Relaxed surfaces of ScZr3C4 (Pm-3m)

Miller indices refer to the conventional cell with roughly a = 4.7 Å. A slab's termination, or an adsorbate's site, needn't be the most stable one. Unless it was free, the lattice is the bulk crystal's, which may come from another functional.

A (310) slab (28 C, 7 Sc and 21 Zr atoms), relaxed in r2SCAN with the first 24 atoms held:
56
Lattice="4.699 0 0 0 14.8595 0 0 0 24.6587" pbc="T T F"
C 0 3.715 10.472
Zr 2.349 3.715 10.472
C 0 11.145 10.472
Zr 2.349 11.145 10.472
Sc 0 1.486 11.215
C 2.349 1.486 11.215
Zr 0 8.916 11.215
C 2.349 8.916 11.215
C 0 6.687 11.958
Zr 2.349 6.687 11.958
C 0 14.116 11.958
Zr 2.349 14.116 11.958
Zr 0 4.458 12.701
C 2.349 4.458 12.701
Sc 0 11.888 12.701
C 2.349 11.888 12.701
C 0 2.229 13.444
Zr 2.349 2.229 13.444
C 0 9.659 13.444
Zr 2.349 9.659 13.444
Zr 0 0 14.187
C 2.349 0 14.187
Sc 0 7.43 14.187
C 2.349 7.43 14.187
C 0 4.926 7.501
Zr 2.349 12.411 7.544
Zr 2.349 5.032 7.559
C 0 12.447 7.582
Zr 0 2.938 8.329
C 2.349 2.98 8.29
Sc 0 10.353 8.306
C 2.349 10.408 8.256
C 0 0.777 8.973
Zr 2.349 8.234 9.047
Zr 2.349 0.813 9.092
C 0 8.239 9.05
C 2.349 5.953 9.526
Sc 0 5.966 9.645
Zr 0 13.377 9.641
C 2.349 13.368 9.571
Zr 2.349 5.196 15.026
Zr 2.349 12.617 15.012
C 0 5.191 15.13
C 0 12.586 15.087
Sc 0 2.922 15.61
C 2.349 2.908 15.619
Zr 0 10.343 15.565
C 2.349 10.344 15.608
Zr 2.349 8.211 16.319
C 0 0.766 16.368
Zr 2.349 0.797 16.355
C 0 8.194 16.457
Zr 0 6.141 17.102
C 2.349 6.163 17.07
Sc 0 13.558 17.112
C 2.349 13.617 17.071

A (110) slab (16 C, 4 Sc and 12 Zr atoms), relaxed in r2SCAN:
32
Lattice="4.699 0 0 0 6.6454 0 0 0 28.2907" pbc="T T F"
C 0 1.591 7.655
Zr 2.349 1.688 7.666
Zr 0 0.101 9.24
C 2.349 0.11 9.174
Sc 0 3.247 9.204
C 2.349 3.217 9.166
C 0 4.976 10.707
Zr 2.349 4.984 10.705
C 0 1.649 10.852
Zr 2.349 1.672 10.882
Sc 0 0.002 12.489
Zr 0 3.324 12.49
C 2.349 3.336 12.48
C 2.349 6.634 12.491
C 0 4.992 14.139
Zr 2.349 4.993 14.112
C 0 1.67 14.151
Zr 2.349 1.671 14.179
Zr 0 0.002 15.801
C 2.349 0.013 15.811
Sc 0 3.325 15.802
C 2.349 3.311 15.8
C 0 4.972 17.438
Zr 2.349 4.995 17.409
C 0 1.654 17.584
Zr 2.349 1.662 17.586
Zr 0 3.424 19.05
C 2.349 3.432 19.117
C 2.349 6.539 19.125
Sc 0 6.569 19.087
C 0 4.914 20.636
Zr 2.349 5.011 20.625

A (210) slab (20 C, 5 Sc and 15 Zr atoms), relaxed in r2SCAN with the first 16 atoms held:
40
Lattice="4.699 0 0 0 10.5072 0 0 0 24.4565" pbc="T T F"
Sc 0 2.101 10.652
C 2.349 2.101 10.652
C 0 7.355 10.652
Zr 2.349 7.355 10.652
C 0 0 11.703
Zr 2.349 0 11.703
Zr 0 5.254 11.703
C 2.349 5.254 11.703
C 0 3.152 12.754
Zr 2.349 3.152 12.754
Sc 0 8.406 12.754
C 2.349 8.406 12.754
Zr 0 1.051 13.804
C 2.349 1.051 13.804
C 0 6.304 13.804
Zr 2.349 6.304 13.804
Zr 0 3.023 7.586
C 2.349 3.015 7.618
C 0 8.325 7.596
Zr 2.349 8.255 7.576
C 0 1.128 8.54
Sc 0 6.349 8.618
C 2.349 6.422 8.589
Zr 2.349 1.108 8.656
C 0 4.216 9.427
Zr 2.349 4.234 9.503
Zr 0 9.476 9.518
C 2.349 9.454 9.482
Sc 0 4.174 14.924
C 2.349 4.209 15.013
C 0 9.422 14.99
Zr 2.349 9.422 14.956
C 0 2.028 15.825
Zr 2.349 2.058 15.839
Zr 0 7.299 15.81
C 2.349 7.241 15.865
C 2.349 0.155 16.845
Sc 0 0.13 16.898
Zr 2.349 5.364 16.882
C 0 5.455 16.923
